Relaxed structures from a DFT study of the aqueous cleavage of the Si-H bond of SiH2(GeH3)-H (a cluster model of SiGe) by water; 3 further explicit waters

They can include metastable forms and fragments. Learned potentials proposed many of the starting structures.

The reactants' complex (1 Ge, 14 H, 4 O and 1 Si atoms, singlet), relaxed in B3LYP-D4 in a continuum of water:
20
pbc="F F F"
Ge -1.638 -0.894 -2.059
Si 0.296 -1.895 -1.071
H 1.213 -0.856 -0.544
O 2.268 1.583 0.784
O -0.185 2.194 -0.308
O 1.089 -0.181 2.543
O -1.365 0.546 1.555
H -2.294 -1.855 -3.072
H -2.691 -0.539 -0.989
H -1.254 0.403 -2.801
H -0.095 -2.797 0.043
H 1.028 -2.696 -2.088
H 0.738 2.022 0.003
H 2.657 2.311 1.292
H -0.223 1.833 -1.207
H -1.032 1.128 0.827
H 1.935 0.943 1.462
H 1.294 -1.098 2.302
H -1.907 -0.124 1.11
H 0.166 -0.03 2.218

The products' complex (1 Ge, 14 H, 4 O and 1 Si atoms, singlet), relaxed in B3LYP-D4 in a continuum of water:
20
pbc="F F F"
Ge -1.656 1.115 -0.755
Si -1.678 -0.491 1.02
H 0.597 2.515 2.667
O 0.453 -2.396 -1.4
O -0.24 -1.326 1.09
O 1.884 -0.065 -1.786
O 1.953 0.182 0.944
H -0.545 2.165 -0.543
H -3.005 1.863 -0.836
H -1.407 0.432 -2.116
H -1.958 0.187 2.315
H -2.729 -1.512 0.788
H 1.003 -3.19 -1.323
H 1.381 -0.915 -1.749
H 0.191 -2.173 -0.478
H 1.738 1.086 1.223
H 1.262 0.574 -2.166
H 0.177 2.507 2.031
H 1.988 0.213 -0.046
H 0.592 -0.769 1.121
